Relaxed crystal structures

Mn2(SO3)(OH)2 (Pnma), relaxed in r2SCAN+U:
{"group": "Pnma", "cell": {"a": 7.381, "b": 10.351, "c": 5.729}, "sites": [["Mn", "8d", 0.0972, 0.0583, 0.2363], ["H", "8d", 0.1739, 0.6485, 1.0162], ["S", "4c", 0.3388, 0.25, 0.8934], ["O", "4c", 0.1868, 0.25, 0.0793], ["O", "8d", 0.0441, 0.6319, 0.4485], ["O", "8d", 0.1609, 0.5651, 0.9418]]}

MnO (Cmc21), relaxed in r2SCAN+U:
{"group": "Cmc2_1", "cell": {"a": 3.405, "b": 5.693, "c": 32.706}, "sites": [["Mn", "4a", 0, 0.0019, 0], ["Mn", "4a", 0, 0.0729, 0.2502], ["Mn", "4a", 0, 0.2811, 0.6666], ["Mn", "4a", 0, 0.2857, 0.8334], ["Mn", "4a", 0, 0.3563, 0.4167], ["Mn", "4a", 0, 0.36, 0.0833], ["O", "4a", 0, 0.0168, 0.4374], ["O", "4a", 0, 0.0579, 0.1876], ["O", "4a", 0, 0.2668, 0.7708], ["O", "4a", 0, 0.3006, 0.604], ["O", "4a", 0, 0.3413, 0.0207], ["O", "4a", 0, 0.3749, 0.3541]]}
